Relaxed structures: Zn0.5625Cd0.4375Se/Cd0.1875Mg0.8125S on Zn0.75Cd0.25Se(001)

Each layer is strained to the substrate's lattice, and an alloy is one quasirandom cell.

Bulk Cd0.1875Mg0.8125S, strained in its (001) plane (Cd0.1875Mg0.8125S), relaxed in r2SCAN+rVV10:
{"group": "Pm", "cell": {"a": 8.152, "b": 8.152, "c": 11.149, "beta": 90.0}, "sites": [["Cd", "1a", 0, 0, 0.5638], ["Cd", "1b", 0, 0.5, 0.063], ["Cd", "1b", 0, 0.5, 0.5631], ["Mg", "1a", 0.5, 0, 0.0619], ["Mg", "1a", 0.5, 0, 0.5621], ["Mg", "1a", 0, 0, 0.0627], ["Mg", "1b", 0.5, 0.5, 0.0622], ["Mg", "1b", 0.5, 0.5, 0.5617], ["Mg", "2c", 0.2528, 0.2495, 0.8136], ["Mg", "2c", 0.2537, 0.2473, 0.3113], ["Mg", "2c", 0.7463, 0.2474, 0.3114], ["Mg", "2c", 0.7472, 0.2495, 0.8136], ["S", "1a", 0.2509, 0, 0.1857], ["S", "1a", 0.2582, 0, 0.6915], ["S", "1a", 0.7418, 0, 0.6915], ["S", "1a", 0.7491, 0, 0.1857], ["S", "1b", 0.2576, 0.5, 0.6919], ["S", "1b", 0.2582, 0.5, 0.1917], ["S", "1b", 0.7418, 0.5, 0.1917], ["S", "1b", 0.7424, 0.5, 0.6919], ["S", "2c", 0, 0.2496, 0.4281], ["S", "2c", 0.5, 0.2491, 0.4385], ["S", "2c", 0.5, 0.2502, 0.9395], ["S", "2c", 0, 0.2429, 0.933]]}

A superlattice of the two layers (15 Cd, 20 Mg, 24 S, 24 Se and 13 Zn atoms), relaxed in r2SCAN:
96
Lattice="8.1515 0 0 0 8.1515 0 0 0 34.6097" pbc="T T T"
Zn 0.024 0.018 0.607
Zn 4.052 0.022 0.58
Zn 0.026 4.055 0.66
Cd 4.046 4.066 0.676
Se 6.107 0.006 1.923
Se 2.045 0.087 2.019
Se 6.223 4.085 2.118
Se 1.926 3.974 2.215
Zn 2.016 1.958 3.609
Cd 6.119 1.971 3.664
Cd 2.022 6.177 3.652
Cd 6.128 6.197 3.664
Se 3.941 1.924 5.139
Se 0.124 1.907 5.161
Se 0.003 6.218 5.321
Se 4.071 6.219 5.295
Zn 0.037 0.038 6.738
Zn 4.025 0.044 6.73
Cd 0.05 4.012 6.732
Cd 4.023 4.022 6.73
Se 6.117 0.127 8.059
Se 2.021 0.008 8.196
Se 6.113 3.962 8.307
Se 2.036 4.081 8.443
Zn 2.016 1.974 9.695
Zn 6.14 1.966 9.686
Zn 2.013 6.192 9.702
Cd 6.147 6.196 9.683
Se 4.078 1.895 11.019
Se 0.003 2 11.119
Se 3.965 6.251 11.146
Se 0.118 6.133 11.248
Zn 0.048 4.026 12.545
Cd 4.034 4.032 12.533
Zn 0.035 0.033 12.604
Zn 4.032 0.044 12.606
Se 6.108 0.011 13.914
Se 6.222 4.075 13.962
Se 2.034 0.123 14.053
Se 1.936 3.951 14.106
Zn 2.02 2.024 15.612
Cd 6.117 2.029 15.599
Cd 2.029 6.127 15.577
Cd 6.126 6.134 15.579
Se 3.966 2.039 17.114
Se 0.099 2.082 17.131
Se 4.079 6.113 17.22
Se 8.151 6.063 17.237
Mg 4.057 0.026 18.688
Mg 4.058 4.05 18.69
Cd 0.015 0.028 18.765
Mg 0.016 4.044 18.762
S 6.024 0.019 20.143
S 6.089 4.049 20.081
S 2.062 4.064 20.12
S 2.128 0.007 20.182
Mg 2.076 2.049 21.515
Mg 6.076 2.048 21.501
Mg 2.075 6.099 21.493
Mg 6.075 6.098 21.456
S 8.148 2.039 22.789
S 8.141 6.111 22.765
S 4.081 2.043 22.921
S 4.086 6.106 22.897
Mg 4.079 4.081 24.272
Cd 8.15 4.082 24.298
Mg 4.079 8.144 24.273
Cd 8.15 8.143 24.293
S 2.112 4.078 25.711
S 6.041 4.077 25.713
S 2.106 8.15 25.725
S 6.047 8.15 25.728
Mg 2.074 2.046 27.075
Mg 6.081 2.046 27.073
Mg 2.074 6.106 27.075
Mg 6.081 6.106 27.073
S -0.001 2.115 28.371
S 0 6.038 28.366
S 4.081 2.042 28.492
S 4.08 6.111 28.487
Mg 8.147 4.08 29.83
Mg 4.085 8.149 29.849
Cd 8.146 8.149 29.775
Mg 4.084 4.08 29.864
S 2.026 4.082 31.209
S 6.129 4.089 31.234
S 2.069 8.149 31.228
S 6.087 8.142 31.254
Mg 2.016 2.038 32.562
Mg 6.139 2.038 32.584
Mg 2.016 6.118 32.58
Mg 6.143 6.117 32.628
S 4.068 1.951 33.866
S 4.056 6.211 33.906
S 0.012 2.056 33.973
S 0.03 6.097 34.016
